Relaxed point defects in InZnAlO4 (R3m)

Each is one defect in a periodic cell, named by the atoms that it adds and removes. Nearby atoms may have rearranged, and its site needn't be the most stable one. Unless it was free, the lattice is the bulk crystal's, which may come from another functional.

One O vacancy (Al16In16O63Zn16), relaxed in r2SCAN:
111
Lattice="6.5072 -3.7569 -8.5333 0 7.5139 -8.5333 0 0 25.6" pbc="T T T"
O 4.876 0.934 -9.582
O 3.247 3.756 -9.582
In 4.887 -0.942 -8.489
In 3.251 1.877 -8.49
In 1.628 4.703 -8.489
O 4.88 2.818 -7.394
Al 4.874 -2.814 -5.511
O 4.859 -0.928 -5.515
Al 3.229 0.003 -5.522
O 3.246 1.874 -5.53
Al 1.617 2.795 -5.522
Al 4.876 2.815 -5.523
O 1.626 4.672 -5.515
Al 0 5.628 -5.511
O 4.875 -2.814 -3.636
O 3.169 -0.033 -3.648
O 1.556 2.761 -3.648
O 4.856 2.803 -3.642
O 0 5.629 -3.636
Zn 4.832 -0.93 -3.021
Zn 3.211 1.854 -3.043
Zn 1.611 4.649 -3.021
O 3.226 1.863 -1.078
O 1.629 -0.94 -1.043
O 4.878 -0.933 -1.049
O 0 1.881 -1.043
O 1.631 4.691 -1.049
In 4.859 2.805 -0.073
In 4.879 -2.817 0.032
In 0 0 0.045
In 3.248 -0.004 0.044
In 1.62 2.815 0.044
In 0 5.633 0.032
O 4.881 0.975 1.131
O 3.285 3.739 1.131
O 3.258 -1.881 1.151
O 1.631 0.942 1.152
O 0 3.762 1.151
O 4.882 -2.819 3.027
Al 3.25 -1.876 3.02
O 0 0 3.023
O 3.274 0.012 3.019
Al 1.633 0.943 3.022
Al 4.895 0.959 3.012
O 1.648 2.829 3.019
O 4.969 2.869 3.009
Al 0 3.752 3.02
Al 3.278 3.76 3.012
O 0 5.637 3.027
O 3.228 -1.864 4.893
O 1.633 0.943 4.898
O 4.894 1.029 4.886
O 0 3.728 4.893
O 3.339 3.724 4.886
Zn 4.866 -2.809 5.47
Zn 0 0 5.51
Zn 3.286 0.037 5.512
Zn 1.676 2.827 5.512
Zn 5.148 2.972 5.489
Zn 0 5.619 5.47
O 4.857 -2.804 7.432
O 0 5.608 7.432
O 0 0 7.481
O 3.26 -0.001 7.485
O 1.629 2.824 7.485
O 4.878 2.816 7.491
In 3.256 -1.88 8.576
In 1.628 0.94 8.566
In 4.88 0.946 8.578
In 0 3.76 8.576
In 3.259 3.753 8.578
O 4.911 -0.958 9.664
O 1.627 -0.939 9.673
O 0 1.879 9.673
O 3.249 1.876 9.684
O 1.626 4.732 9.664
O 3.261 -1.883 11.536
Al 4.89 -0.962 11.545
Al 1.631 -0.942 11.543
Al 0 1.883 11.543
O 0 3.766 11.536
Al 1.612 4.716 11.545
O 1.625 0.938 11.56
O 4.881 0.915 11.552
Al 3.258 1.881 11.553
O 3.233 3.769 11.552
O 1.651 -0.953 13.424
O 4.951 -0.996 13.419
O 0 1.907 13.424
O 3.279 1.893 13.427
O 1.613 4.786 13.419
Zn 3.297 -1.903 14.024
Zn 1.641 0.947 14.004
Zn 4.896 0.892 14.046
Zn 0 3.807 14.024
Zn 3.221 3.794 14.046
O 3.281 -1.894 15.989
O 1.65 0.953 15.966
O 0 3.789 15.989
In 1.649 -0.952 16.994
In 0 1.904 16.994
O 0 0 18.022
O 4.876 -2.815 18.218
O 3.222 -0.018 18.197
O 1.596 2.799 18.197
O 0 5.63 18.218
Al 0 0 19.785
O 1.538 -0.888 20.075
O 0 1.776 20.075
Zn 1.359 -0.785 22.556
Zn 0 1.57 22.556
